Relaxed structures from a DFT study of these cases:
- a Ga vacancy with added H near the interface of amorphous SiO2 on amorphous InGaZnO4 (model 2)
- a Ga vacancy near the interface of amorphous SiO2 on amorphous InGaZnO4 (model 2)

They can include metastable forms and reference structures, such as a clean host or a free molecule. Learned potentials proposed many of the starting structures, and made any amorphous part.

A periodic cell (Ga19In20O150Si35Zn20, charge +1), relaxed in r2SCAN:
244
Lattice="11 0 0 0 11 0 0 0 26.7144" pbc="T T T"
O 4.7 3.242 -0.002
O 3.423 9.158 0.005
In 8.378 5.902 0.118
In 10.94 9.089 0.058
Zn 9 1.226 0.238
O 6.957 1.556 0.206
Zn 10.717 3.582 0.589
O 7.173 4.064 0.599
O 6.614 6.993 0.722
Zn 5.845 0.246 0.931
O 6.739 9.558 0.9
O 9.691 10.605 1.028
Ga 2.496 10.563 1.069
Zn 2.661 7.625 1.179
O 9.663 7.871 1.287
Zn 2.374 2.56 1.733
O 3.924 6.299 1.694
O 4.194 0.055 1.762
O 9.549 2.473 1.797
O 1.441 9.197 1.802
O 1.049 4.095 1.979
O 9.057 5.397 2.095
O 1.598 0.877 2.164
In 8.411 9.301 2.279
Zn 10.665 6.652 2.365
Zn 10.532 0.761 2.458
In 7.878 3.475 2.573
In 5.697 6.671 2.601
O 1.454 6.857 2.936
O 3.504 3.336 3.035
In 2.804 5.27 3.16
O 6.613 2.045 3.412
Ga 4.55 10.256 3.417
O 7.433 7.667 3.47
Ga 1.639 8.604 3.626
O 8.901 10.85 3.614
In 0.07 3.612 3.726
O 6.754 5.089 3.684
O 3.545 8.736 3.703
Ga 8.484 6.03 3.842
O 6.347 10.199 3.761
Zn 4.809 2.378 4.032
Zn 1.886 0.827 4.26
O 0.118 1.653 4.259
O 9.16 4.089 4.339
O 4.423 6.211 4.441
O 10.052 6.783 4.437
O 3.837 0.609 4.458
Ga 7.322 0.693 4.481
O 0.923 10.011 4.627
O 1.535 4.622 5.072
Zn 6.844 8.684 5.123
Zn 10.08 0.129 5.186
Ga 5.747 5.115 5.358
Ga 3.703 7.666 5.47
O 1.788 7.77 5.545
O 4.611 3.596 5.683
O 8.598 1.345 5.783
O 5.013 8.954 5.984
Ga 2.754 3.573 6.106
In 0.255 6.317 6.113
O 6.122 0.933 6.181
O 2.332 1.759 6.25
O 6.644 6.661 6.179
O 8.246 9.519 6.184
In 9.078 3.291 6.291
In 4.263 0.015 6.461
O 7.085 4.132 6.5
Ga 1.086 9.446 6.468
O 10.984 10.93 6.943
O 9.544 5.301 7.028
O 3.941 6.638 7.075
Zn 6.007 2.683 7.245
Zn 7.777 0.253 7.285
O 2.678 9.856 7.293
Ga 0.884 1.448 7.424
O 10.818 2.945 7.399
Ga 7.739 5.753 7.386
Zn 5.541 7.672 7.517
O 10.887 8.292 7.498
Ga 9.072 8.779 7.619
O 2.791 4.024 7.879
O 1.113 6.088 8.166
Ga 2.975 5.82 8.383
O 4.46 0.562 8.545
O 7.489 1.832 8.506
O 8.311 7.317 8.451
Zn 0.07 4.419 8.684
O 8.362 10.008 8.854
Zn 3.328 2.461 8.953
O 5.458 8.723 9.043
O 1.719 1.397 9.094
O 7 5.348 9.098
O 5.194 3.082 9.179
In 3.579 9.665 9.168
Ga 0.66 7.722 9.271
O 2.547 7.812 9.726
Ga 8.617 2.567 9.803
O 9.325 4.251 9.817
In 5.928 1.189 9.921
O 10.021 1.418 9.886
O 4.067 5.734 9.902
Ga 8.716 6.013 9.866
Ga 5.574 4.686 10.043
Zn 9.795 10.527 10.092
O 0.348 9.377 10.232
O 10.473 6.726 10.314
In 7.109 8.777 10.277
Ga 0.65 2.086 10.44
O 0.96 3.878 10.434
O 3.434 10.584 11.079
O 7.529 2.029 11.249
Ga 3.594 7.021 11.245
O 7.973 7.016 11.247
O 6.151 10.506 11.219
O 3.329 2.394 11.254
O 4.128 1.462 11.54
Zn 0.437 5.226 11.591
O 8.732 9.658 11.607
O 5.319 7.725 11.836
In 1.514 10.105 11.8
O 5.959 4.657 11.857
O 0.779 1.086 11.955
In 9.709 7.913 12.303
O 2.699 5.781 12.384
O 2.804 8.442 12.473
In 7.564 0.249 12.572
In 4.604 9.597 12.598
Zn 7.088 3.319 12.736
In 6.775 6.32 12.855
O 10.91 6.371 12.958
Zn 1.527 7.232 13.434
O 0.345 9.134 13.436
O 6.26 1.837 13.605
O 8.179 4.578 13.74
In 0.941 1.836 13.851
O 10.422 3.149 13.925
O 8.245 7.5 13.892
O 2.167 10.96 13.915
O 8.808 0.399 14.105
O 5.682 10.453 14.111
In 3.465 5.144 14.155
O 5.295 6.277 14.426
O 2.512 3.205 14.468
Si 1.089 9.989 14.628
Si 5.679 0.931 14.809
Si 9.272 3.9 14.774
O 2.258 6.544 15.212
O 0.064 0.098 15.258
O 4.221 1.417 15.341
Si 9.445 10.778 15.407
Si 8.226 7.94 15.453
O 9.222 9.196 15.602
O 8.38 2.889 15.707
Si 5.364 7.301 15.725
O 4.105 8.312 15.689
Si 3.326 2.652 15.78
O 6.657 8.234 15.758
O 1.585 9.023 15.801
O 10.006 4.87 15.89
O 4.204 4.034 16.109
Si 2.616 7.832 16.144
O 6.566 1.031 16.158
O 8.612 6.877 16.583
Si 7.938 1.701 16.697
O 9.029 0.519 16.762
O 2.312 2.26 16.949
O 5.233 6.312 16.999
Si 9.497 5.681 17.198
Si 4.846 4.817 17.439
O 2.595 7.582 17.714
O 6.114 4.023 17.947
O 0.467 0.893 18.231
O 7.849 2.216 18.22
O 8.603 4.771 18.181
O 10.637 6.316 18.164
Si 1.75 1.887 18.426
O 3.718 4.826 18.573
Si 7.518 3.712 18.701
O 1.279 3.238 19.167
O 2.904 1.117 19.28
Si 2.625 7.962 19.286
O 9.872 9.808 19.266
Si 10.773 0.152 19.505
O 3.086 9.483 19.537
Si 10.896 6.628 19.747
O 1.167 7.619 19.865
O 3.676 7.012 20.039
Si 3.827 5.415 20.098
O 9.853 1.207 20.332
O 7.413 3.772 20.301
Si 2.628 10.849 20.28
O 0.148 5.206 20.507
O 9.712 7.48 20.473
O 1.032 10.771 20.472
Si 1.235 4 20.6
Si 9.307 9.042 20.625
O 5.278 5.173 20.683
O 2.672 4.673 20.932
O 7.713 9.103 20.97
Si 6.464 4.413 21.444
O 3.321 0.065 21.713
O 0.982 2.87 21.731
Si 9.373 0.654 21.786
O 9.866 10.059 21.821
O 7.754 0.592 21.89
O 5.602 9.973 22.213
Si 7.199 10.075 22.193
O 5.79 3.224 22.301
O 7.238 5.487 22.335
O 10.017 1.589 22.927
Si 4.362 10.739 22.906
Si 0.45 2.32 23.151
O 9.556 5.028 23.41
O 8.751 7.446 23.379
O 4.93 1.089 23.595
Si 8.2 5.921 23.557
Si 5.279 2.656 23.7
O 7.78 9.78 23.685
O 1.355 1.274 24.022
O 3.699 9.84 24.074
O 3.9 3.379 24.218
O 0.462 3.552 24.181
O 0.884 6.072 24.269
Si 8.8 8.721 24.379
Si 10.733 4.947 24.487
O 6.431 2.948 24.813
O 3.2 7.343 24.785
O 10.235 9.232 24.843
O 7.522 5.699 24.977
Si 3.917 8.734 25.24
Si 2.006 6.419 25.381
O 5.52 8.5 25.401
Si 1.143 1.325 25.643
Si 3.403 3.567 25.741
O 8.082 8.258 25.789
O 2.678 4.996 25.925
O 10.197 4.965 26.041
O 10.723 1.909 26.16
O 2.33 2.394 26.272
O 1.43 10.866 26.267
Si 6.322 3.014 26.429
Si 6.649 8.34 26.526
O 1.266 7.214 26.581

A periodic cell (Ga19In20O150Si35Zn20, charge +1, net moment 2 μB), relaxed in r2SCAN:
244
Lattice="11 0 0 0 11 0 0 0 26.7144" pbc="T T T"
O 3.442 9.12 0.009
In 10.947 9.061 0.049
In 8.404 5.888 0.114
Zn 9.015 1.191 0.222
O 6.971 1.537 0.186
Zn 10.729 3.551 0.567
O 7.187 4.043 0.594
O 6.635 6.971 0.712
Zn 5.855 0.221 0.895
O 6.75 9.537 0.87
O 9.694 10.571 1.024
Ga 2.508 10.529 1.06
Zn 2.674 7.59 1.174
O 9.669 7.835 1.272
O 4.21 0.031 1.743
Zn 2.386 2.519 1.691
O 3.947 6.26 1.672
O 9.574 2.435 1.783
O 1.445 9.169 1.795
O 1.073 4.061 1.949
O 9.089 5.359 2.079
O 1.611 0.843 2.156
Zn 10.687 6.624 2.346
In 8.405 9.264 2.266
Zn 10.55 0.719 2.449
In 7.903 3.436 2.554
In 5.72 6.624 2.582
O 1.478 6.822 2.915
O 3.522 3.29 2.992
In 2.822 5.226 3.127
O 6.656 1.99 3.402
Ga 4.581 10.195 3.382
O 7.461 7.612 3.459
Ga 1.653 8.567 3.618
O 8.934 10.801 3.616
In 0.103 3.565 3.694
O 6.781 5.042 3.658
O 3.562 8.684 3.672
O 6.386 10.124 3.689
Ga 8.519 5.986 3.828
Zn 4.828 2.307 3.933
Zn 1.902 0.783 4.248
O 0.128 1.613 4.252
O 9.196 4.051 4.311
O 3.865 0.552 4.425
Ga 7.363 0.615 4.449
O 4.435 6.147 4.421
O 10.091 6.737 4.42
O 0.946 9.972 4.627
O 1.587 4.567 5.037
Zn 6.877 8.628 5.114
Zn 10.097 0.089 5.194
Ga 5.775 5.071 5.327
Ga 3.721 7.608 5.447
O 1.805 7.732 5.533
O 4.678 3.499 5.63
O 8.614 1.32 5.805
O 5.034 8.898 5.936
O 6.18 0.744 6.089
Ga 2.805 3.512 6.066
In 0.292 6.261 6.097
O 2.349 1.711 6.22
O 6.649 6.606 6.165
O 8.296 9.453 6.164
In 9.155 3.269 6.262
O 7.128 4.082 6.449
In 4.273 10.928 6.417
Ga 1.099 9.404 6.472
Zn 6.126 2.513 6.922
O 0.008 10.9 6.939
O 9.555 5.277 6.999
O 3.97 6.609 7.058
Zn 7.813 0.187 7.294
O 2.693 9.818 7.289
Ga 0.898 1.429 7.407
O 10.89 2.962 7.374
Ga 7.733 5.692 7.382
Zn 5.556 7.649 7.514
O 10.908 8.271 7.542
Ga 9.069 8.712 7.633
O 2.947 3.966 7.83
O 1.177 6.029 8.111
O 4.474 0.636 8.439
Ga 3.02 5.756 8.352
O 8.281 7.251 8.423
O 7.362 1.847 8.462
Zn 0.037 4.447 8.71
O 8.348 9.966 8.839
Zn 3.339 2.365 8.887
O 5.461 8.801 8.971
O 1.704 1.367 9.091
O 6.937 5.279 9.082
In 3.572 9.708 9.18
Ga 0.652 7.659 9.281
O 9.274 4.208 9.743
O 9.98 1.386 9.76
Ga 8.565 2.542 9.751
O 4.929 3.016 9.765
O 2.486 7.878 9.758
In 5.895 1.21 9.914
O 4.066 5.813 9.898
Ga 8.671 5.977 9.86
Ga 5.53 4.707 10.133
Zn 9.726 10.522 10.13
O 10.494 6.53 10.179
In 7.016 8.794 10.327
Ga 0.589 2.057 10.404
O 0.945 3.837 10.447
O 0.125 9.181 10.473
O 3.373 10.647 11.011
O 7.548 2.055 11.241
O 8.019 7.064 11.218
O 6.089 10.599 11.207
Ga 3.568 7.084 11.259
Zn 0.452 5.236 11.577
O 8.612 9.719 11.616
O 5.34 7.833 11.782
In 1.515 10.117 11.775
O 0.65 1.066 11.934
O 6.058 4.789 11.893
O 3.203 2.304 12.009
In 9.759 8.032 12.22
O 4.03 3.092 12.395
O 2.703 5.808 12.388
O 2.81 8.464 12.513
In 4.536 9.71 12.545
In 7.526 0.308 12.591
Zn 7.127 3.389 12.715
In 6.828 6.426 12.887
O 10.914 6.457 12.874
Zn 1.506 7.288 13.455
O 0.357 9.183 13.473
O 6.313 1.899 13.608
In 0.882 1.87 13.825
O 8.17 4.653 13.778
O 2.159 0.039 13.891
O 10.367 3.184 13.878
O 8.302 7.6 13.87
O 8.8 0.38 14.114
O 5.631 10.536 14.078
In 3.446 5.221 14.187
O 5.289 6.37 14.415
O 2.37 3.299 14.56
Si 1.105 10.061 14.635
Si 5.667 1.007 14.79
Si 9.258 3.934 14.778
O 2.256 6.64 15.226
O 0.068 0.165 15.267
O 4.207 1.548 15.255
Si 8.267 7.986 15.446
Si 9.455 10.805 15.425
O 8.369 2.912 15.702
Si 5.385 7.368 15.729
O 6.694 8.282 15.747
O 4.133 8.386 15.736
O 9.274 9.222 15.661
Si 3.28 2.725 15.786
O 1.631 9.134 15.827
O 10.03 4.865 15.902
O 4.168 4.112 16.102
O 6.531 1.073 16.157
Si 2.636 7.92 16.164
O 8.629 6.882 16.546
Si 7.915 1.728 16.69
O 9.009 0.55 16.768
O 2.367 2.258 17.002
O 5.254 6.363 16.994
Si 9.504 5.695 17.191
Si 4.839 4.875 17.432
O 2.595 7.634 17.729
O 6.096 4.056 17.932
O 7.826 2.245 18.213
O 8.588 4.801 18.17
O 10.636 6.329 18.167
O 0.482 0.902 18.251
Si 1.761 1.901 18.457
O 3.716 4.882 18.572
Si 7.5 3.743 18.685
O 1.272 3.26 19.171
O 2.902 1.145 19.34
Si 2.619 7.989 19.305
O 9.879 9.816 19.267
Si 10.773 0.163 19.516
O 3.075 9.509 19.57
Si 10.892 6.64 19.75
O 1.16 7.632 19.876
Si 3.82 5.444 20.106
O 3.671 7.042 20.062
O 9.836 1.211 20.334
O 7.4 3.797 20.286
Si 2.618 10.868 20.321
O 0.14 5.219 20.515
O 9.702 7.487 20.47
O 1.02 10.792 20.505
Si 1.23 4.017 20.605
Si 9.302 9.049 20.619
O 5.266 5.191 20.701
O 2.666 4.693 20.933
O 7.707 9.111 20.959
Si 6.457 4.419 21.441
O 0.982 2.878 21.73
O 3.31 0.072 21.755
Si 9.364 0.655 21.79
O 9.855 10.06 21.824
O 7.747 0.593 21.906
O 5.598 9.966 22.217
Si 7.196 10.07 22.193
O 5.795 3.214 22.287
O 7.239 5.479 22.341
O 10.02 1.586 22.929
Si 4.368 10.733 22.924
Si 0.457 2.309 23.145
O 9.565 5.005 23.402
O 8.772 7.428 23.37
O 4.953 1.078 23.611
Si 8.214 5.906 23.553
Si 5.295 2.649 23.691
O 7.78 9.758 23.68
O 1.365 1.254 24.005
O 3.711 9.833 24.095
O 3.913 3.369 24.204
O 0.477 3.533 24.186
O 0.892 6.055 24.258
Si 8.812 8.706 24.366
Si 10.744 4.928 24.478
O 6.448 2.95 24.8
O 3.206 7.323 24.773
O 10.244 9.225 24.834
O 7.542 5.686 24.977
Si 3.928 8.706 25.238
Si 2.014 6.397 25.37
O 5.53 8.46 25.384
Si 1.158 1.295 25.626
Si 3.415 3.549 25.727
O 8.099 8.235 25.775
O 2.685 4.975 25.915
O 10.214 4.944 26.034
O 10.738 1.873 26.148
O 2.346 2.367 26.254
O 1.45 10.838 26.254
Si 6.337 3 26.416
Si 6.663 8.312 26.505
O 1.275 7.19 26.573
O 4.713 3.222 26.698

A periodic cell (Ga19In20O150Si35Zn20, net moment 1 μB), relaxed in r2SCAN:
244
Lattice="11 0 0 0 11 0 0 0 26.7144" pbc="T T T"
O 3.436 9.127 0.011
In 8.373 5.859 0.126
In 10.96 9.046 0.056
Zn 8.996 1.184 0.245
O 6.959 1.499 0.179
Zn 10.682 3.55 0.647
O 7.197 4.011 0.579
O 6.612 6.96 0.7
O 6.748 9.53 0.898
Zn 5.86 0.226 0.993
O 9.71 10.557 0.997
Ga 2.505 10.541 1.077
Zn 2.653 7.606 1.194
O 9.674 7.807 1.26
O 3.909 6.278 1.688
O 4.192 0.027 1.783
O 9.499 2.421 1.801
Zn 2.319 2.563 1.762
O 1.436 9.175 1.793
O 1.59 0.855 2.148
O 0.976 4.069 2.058
O 9.037 5.353 2.112
In 8.44 9.254 2.256
Zn 10.652 6.588 2.374
Zn 10.521 0.74 2.462
In 7.86 3.458 2.607
In 5.682 6.672 2.584
O 1.438 6.844 2.939
O 3.533 3.361 2.951
In 2.791 5.263 3.189
O 6.564 2.022 3.386
O 7.428 7.664 3.433
Ga 4.534 10.271 3.466
Ga 1.616 8.589 3.632
O 8.902 10.837 3.553
O 6.71 5.088 3.659
O 3.518 8.756 3.7
O 6.333 10.22 3.775
In 0.024 3.605 3.853
Ga 8.441 6 3.861
Zn 4.777 2.42 4.049
Zn 1.886 0.803 4.241
O 0.138 1.622 4.257
O 9.098 4.075 4.421
O 4.401 6.266 4.415
O 10.019 6.769 4.419
O 3.823 0.64 4.477
Ga 7.33 0.697 4.452
O 0.892 10.005 4.61
O 1.519 4.635 5.093
Zn 6.847 8.704 5.107
Zn 10.041 0.104 5.174
Ga 5.68 5.162 5.35
Ga 3.695 7.72 5.465
O 1.774 7.779 5.547
O 4.513 3.663 5.631
O 8.588 1.364 5.692
O 4.985 9.034 5.974
In 0.172 6.34 6.119
O 6.651 6.768 6.091
O 8.259 9.591 6.109
Ga 2.729 3.621 6.171
O 6.11 1.02 6.283
O 2.391 1.785 6.314
In 4.236 0.121 6.522
In 8.976 3.278 6.472
O 6.955 4.24 6.452
Ga 1.065 9.449 6.458
O 10.96 10.937 6.931
O 4.003 6.646 7.029
O 9.467 5.321 7.074
Zn 7.79 0.417 7.315
O 10.912 2.983 7.287
Ga 7.692 5.832 7.325
O 2.651 9.9 7.278
Ga 0.893 1.429 7.4
Zn 6.073 2.739 7.365
O 10.81 8.306 7.432
Zn 5.577 7.759 7.472
Ga 9.007 8.857 7.582
O 2.719 4.128 7.96
O 1.082 6.123 8.065
O 7.946 2.307 8.207
Ga 2.981 6.051 8.414
O 8.193 7.425 8.42
Zn 0.603 4.281 8.539
O 4.423 0.577 8.623
O 8.325 10.146 8.791
Zn 3.294 2.524 9.011
O 7.034 5.324 9.034
O 1.67 1.423 9.084
O 5.434 8.701 9.058
O 5.247 3.054 9.172
Ga 0.593 7.725 9.198
In 3.546 9.612 9.156
O 2.498 7.707 9.52
Ga 8.627 6.068 9.85
Ga 8.589 2.679 9.893
O 4.146 5.787 9.876
Ga 5.61 4.681 10.016
Zn 9.796 10.574 10.032
O 9.963 1.478 10.1
O 0.364 9.432 10.082
O 10.361 6.812 10.241
In 5.473 1.177 10.328
In 7.084 8.869 10.265
O 0.819 3.864 10.413
Ga 0.665 2.055 10.492
O 9.085 4.355 10.494
O 3.47 10.485 11.028
O 7.364 1.978 11.151
O 3.203 2.741 11.152
O 7.904 7.113 11.221
Ga 3.677 6.91 11.323
O 6.111 10.461 11.353
Zn 10.756 5.009 11.491
O 8.752 9.7 11.537
In 1.556 10.026 11.681
O 4.202 2.163 11.803
O 5.957 4.699 11.825
O 0.934 1.059 12.01
O 5.277 7.736 11.988
In 9.704 7.945 12.261
O 2.663 8.205 12.307
O 2.869 5.581 12.407
In 7.624 0.257 12.549
Zn 7.036 3.328 12.659
In 4.431 9.589 12.723
In 6.783 6.364 12.846
O 10.776 6.287 12.885
Zn 1.517 6.872 13.238
O 0.296 9.159 13.302
O 6.395 1.804 13.655
O 8.11 4.676 13.652
In 0.808 1.933 13.814
O 10.39 3.347 13.829
O 2.526 10.499 13.775
O 9.125 0.59 13.863
O 8.252 7.588 13.888
O 5.747 10.411 14.143
In 3.586 5.007 14.167
O 2.495 3.038 14.498
O 5.391 6.174 14.484
Si 1.242 9.828 14.457
Si 9.209 4.045 14.687
Si 5.798 0.875 14.837
O 0.328 0.099 15.059
O 2.274 6.371 15.16
Si 9.65 10.928 15.204
O 4.353 1.363 15.419
Si 8.243 8.086 15.424
O 9.134 9.434 15.476
O 8.309 3.015 15.586
Si 5.396 7.221 15.749
O 4.091 8.179 15.667
O 1.513 8.835 15.691
Si 3.35 2.534 15.788
O 9.914 4.982 15.843
O 6.664 8.191 15.819
O 6.77 0.95 16.148
O 4.191 3.961 16.087
Si 2.584 7.682 16.064
O 9.351 0.788 16.525
Si 8.087 1.786 16.592
O 8.827 7.156 16.594
O 2.375 2.164 16.991
O 5.268 6.225 17.033
Si 9.462 5.798 17.165
Si 4.841 4.726 17.424
O 2.55 7.494 17.656
O 6.061 3.849 17.933
O 8.057 2.308 18.122
O 8.402 4.968 18.064
O 10.641 6.214 18.198
O 0.517 0.805 18.25
Si 1.788 1.811 18.453
Si 7.526 3.741 18.628
O 3.71 4.738 18.557
O 1.3 3.164 19.183
Si 2.626 7.883 19.221
O 2.934 1.048 19.322
O 9.882 9.748 19.267
Si 10.807 0.075 19.516
O 3.088 9.407 19.479
Si 10.914 6.557 19.765
O 1.188 7.543 19.857
O 3.694 6.948 19.971
Si 3.842 5.353 20.069
O 7.451 3.769 20.237
O 9.894 1.145 20.331
Si 2.65 10.75 20.275
O 0.168 5.138 20.532
O 9.738 7.421 20.49
O 1.055 10.669 20.484
Si 1.261 3.937 20.612
O 5.3 5.126 20.65
Si 9.325 8.982 20.631
O 2.697 4.622 20.928
O 7.732 9.044 20.973
Si 6.499 4.377 21.405
O 1.013 2.811 21.745
O 3.344 10.948 21.705
Si 9.394 0.602 21.782
O 9.884 10.005 21.821
O 7.773 0.54 21.862
O 5.63 9.907 22.229
Si 7.225 10.025 22.194
O 5.832 3.187 22.271
O 7.268 5.445 22.309
O 10.025 1.544 22.922
Si 4.387 10.683 22.906
Si 0.457 2.274 23.163
O 9.57 5.001 23.417
O 8.745 7.415 23.365
O 4.95 1.057 23.543
Si 8.209 5.886 23.55
Si 5.307 2.623 23.673
O 7.82 9.761 23.683
O 1.356 1.232 24.035
O 3.716 9.817 24.089
O 3.926 3.339 24.198
O 0.459 3.512 24.181
O 0.898 6.025 24.277
Si 8.821 8.681 24.378
Si 10.74 4.908 24.503
O 6.458 2.902 24.788
O 3.21 7.318 24.779
O 10.267 9.163 24.83
O 7.526 5.669 24.967
Si 3.927 8.704 25.251
Si 2.027 6.382 25.382
O 5.532 8.473 25.392
Si 1.153 1.3 25.661
Si 3.427 3.526 25.728
O 8.091 8.235 25.781
O 2.711 4.961 25.907
O 10.2 4.921 26.053
O 10.735 1.884 26.183
O 2.342 2.371 26.263
O 1.45 10.836 26.265
Si 6.345 2.965 26.41
Si 6.658 8.317 26.521
O 1.282 7.173 26.578
O 4.727 3.199 26.684

A periodic cell (Ga19In20O150Si35Zn20, charge -2, net moment 1 μB), relaxed in r2SCAN:
244
Lattice="11 0 0 0 11 0 0 0 26.7144" pbc="T T T"
In 8.38 5.851 0.119
In 0.005 9.039 0.081
O 3.464 9.094 0.1
Zn 9.02 1.147 0.235
O 7.005 1.483 0.176
O 7.213 4.005 0.544
Zn 10.687 3.53 0.654
O 6.688 7.013 0.747
O 6.821 9.599 0.954
O 9.757 10.542 1.018
Ga 2.547 10.548 1.109
Zn 2.662 7.596 1.249
O 9.715 7.787 1.277
Zn 6.049 0.373 1.403
O 3.929 6.253 1.686
O 4.228 0.029 1.818
O 9.494 2.4 1.783
Zn 2.329 2.562 1.768
O 1.441 9.187 1.817
O 0.974 4.067 2.072
O 9.037 5.328 2.106
O 1.606 0.86 2.164
In 8.491 9.214 2.289
Zn 10.67 6.534 2.375
Zn 10.535 0.736 2.468
In 7.849 3.421 2.579
In 5.698 6.65 2.585
O 3.585 3.366 2.901
O 1.454 6.836 2.938
O 6.526 1.884 3.208
In 2.809 5.246 3.208
O 7.446 7.623 3.465
Ga 4.487 10.243 3.49
O 6.696 5.036 3.636
O 8.884 10.813 3.567
Ga 1.579 8.584 3.658
O 3.481 8.733 3.717
O 6.298 10.186 3.75
In 0.021 3.63 3.879
Ga 8.441 5.947 3.866
Zn 4.763 2.38 4.046
O 0.104 1.638 4.237
Zn 1.853 0.83 4.301
O 9.063 4.032 4.405
O 4.402 6.265 4.399
O 10.037 6.696 4.413
O 3.787 0.628 4.484
Ga 7.287 0.659 4.469
O 0.853 10.015 4.612
O 1.526 4.634 5.096
Zn 6.812 8.663 5.114
Zn 10.03 0.136 5.194
Ga 5.655 5.14 5.341
Ga 3.67 7.713 5.469
O 4.484 3.649 5.594
O 1.742 7.789 5.555
O 8.558 1.346 5.675
O 4.978 9.01 5.982
O 6.08 1.065 6.121
In 0.163 6.33 6.15
O 6.613 6.721 6.083
O 8.174 9.606 6.123
Ga 2.721 3.634 6.239
O 2.333 1.816 6.289
O 6.927 4.199 6.427
In 4.232 0.124 6.519
In 8.95 3.226 6.478
Ga 1.039 9.497 6.473
O 10.97 0.007 6.936
O 3.95 6.635 6.997
O 9.439 5.27 7.055
Zn 7.677 0.39 7.331
Zn 5.993 2.721 7.349
Ga 7.656 5.775 7.322
O 2.63 9.959 7.26
O 10.849 2.997 7.401
O 10.755 8.35 7.385
Ga 0.911 1.486 7.479
Zn 5.548 7.708 7.49
Ga 8.934 8.847 7.586
O 2.752 4.236 7.959
O 0.931 6.078 8.115
O 7.87 2.264 8.166
O 8.153 7.364 8.336
Ga 2.869 6.113 8.386
O 4.816 0.244 8.512
Zn 0.027 4.425 8.753
O 8.247 10.103 8.803
O 7.063 5.242 9.049
O 1.707 1.488 9.146
O 5.18 3.079 9.1
In 3.584 9.582 9.131
Ga 0.533 7.838 9.159
O 5.367 8.449 9.174
O 2.403 7.8 9.287
Zn 2.831 3.156 9.53
O 4.102 5.834 9.828
Ga 8.64 6.111 9.815
Ga 8.476 2.669 9.86
Ga 5.554 4.677 9.976
O 0.346 9.56 10.044
O 9.855 1.467 10.114
O 9.346 4.347 10.15
Zn 9.679 10.549 10.084
O 10.274 7.01 10.187
In 5.153 1.199 10.327
In 6.972 8.881 10.371
Ga 0.557 1.974 10.514
O 0.934 3.788 10.479
O 3.471 10.637 10.947
O 7.238 2.079 11.118
O 3.909 2.719 11.055
O 7.883 7.083 11.192
Ga 3.828 6.917 11.341
O 6.02 10.551 11.331
O 8.644 9.698 11.578
In 1.563 10.108 11.64
Zn 10.77 4.699 11.783
O 5.908 4.799 11.774
O 5.37 7.828 12.016
O 0.908 1.108 12.072
O 2.745 8.281 12.079
In 9.701 7.923 12.204
O 2.915 5.681 12.353
In 7.481 0.335 12.563
Zn 6.852 3.367 12.645
In 4.392 9.653 12.726
O 10.813 6.28 12.791
In 6.801 6.38 12.852
Zn 1.556 6.937 13.124
O 0.364 9.007 13.201
O 10.417 3.502 13.537
O 8.092 4.681 13.517
O 6.173 1.88 13.59
O 2.49 10.426 13.702
O 8.994 0.685 13.826
In 0.992 2.111 13.863
O 8.284 7.54 13.865
O 2.933 3.057 14.091
In 3.625 4.962 14.097
O 5.734 10.479 14.116
O 5.409 6.152 14.446
Si 1.186 9.784 14.4
Si 9.239 4.088 14.523
Si 5.639 0.96 14.827
O 0.199 10.963 14.918
O 2.274 6.412 15.045
Si 9.577 10.961 15.116
O 4.195 1.313 15.402
O 8.411 3.006 15.417
Si 8.226 8.092 15.38
O 8.986 9.494 15.367
O 4.099 8.187 15.578
O 9.887 5.035 15.708
Si 5.369 7.184 15.716
O 1.505 8.839 15.66
O 1.471 2.195 15.805
Si 3.093 2.482 15.804
O 6.659 8.125 15.803
Si 2.589 7.688 15.982
O 6.71 1.097 16.062
O 3.984 4.025 16.076
O 9.301 0.785 16.476
Si 8.083 1.841 16.479
O 8.922 7.24 16.551
O 5.18 6.212 16.998
Si 9.452 5.816 17.063
Si 4.694 4.705 17.379
O 3.139 2.206 17.483
O 2.595 7.505 17.584
O 5.966 3.87 17.872
O 8.301 5.046 17.904
O 8.051 2.414 17.995
O 10.618 6.137 18.148
O 0.772 0.838 18.312
Si 7.447 3.815 18.506
Si 2.057 1.866 18.587
O 3.683 4.826 18.62
Si 2.632 7.925 19.139
O 1.383 3.203 19.24
O 9.935 9.825 19.22
O 3.051 9.463 19.398
Si 10.922 0.121 19.489
O 2.973 1.123 19.733
Si 10.914 6.561 19.689
O 1.183 7.554 19.738
O 3.693 7.05 19.975
O 7.411 3.863 20.129
Si 3.844 5.454 20.099
O 9.981 1.184 20.306
O 9.751 7.465 20.401
Si 2.641 10.692 20.383
O 0.178 5.182 20.523
Si 1.304 4.004 20.63
Si 9.366 9.034 20.56
O 1.044 10.596 20.552
O 5.296 5.247 20.717
O 7.772 9.086 20.936
O 2.705 4.746 20.997
Si 6.521 4.441 21.358
Si 9.454 0.629 21.739
O 7.828 0.574 21.837
O 1.048 2.901 21.795
O 9.898 10.023 21.794
O 3.303 10.643 21.838
O 5.884 3.243 22.247
Si 7.301 10.053 22.184
O 7.354 5.459 22.273
O 5.711 9.9 22.291
O 10.071 1.556 22.905
Si 4.439 10.636 22.959
Si 0.492 2.3 23.174
O 4.941 1.097 23.433
O 9.623 5.029 23.434
O 8.783 7.437 23.379
Si 8.254 5.905 23.539
Si 5.337 2.642 23.625
O 7.91 9.801 23.676
O 1.389 1.245 24.039
O 3.968 3.359 24.187
O 0.467 3.504 24.238
O 3.832 9.875 24.242
O 0.952 6.021 24.303
Si 8.873 8.704 24.389
Si 10.78 4.919 24.53
O 6.489 2.862 24.759
O 3.254 7.344 24.82
O 10.33 9.155 24.848
O 7.552 5.684 24.949
Si 3.986 8.708 25.344
Si 2.079 6.387 25.408
O 5.582 8.463 25.473
Si 1.197 1.297 25.666
Si 3.472 3.524 25.721
O 8.135 8.285 25.798
O 2.771 4.965 25.915
O 10.224 4.933 26.076
O 10.773 1.858 26.202
O 2.374 2.384 26.26
O 1.518 10.839 26.273
Si 6.382 2.929 26.382
O 1.315 7.16 26.603
Si 6.727 8.387 26.584
O 4.77 3.176 26.665
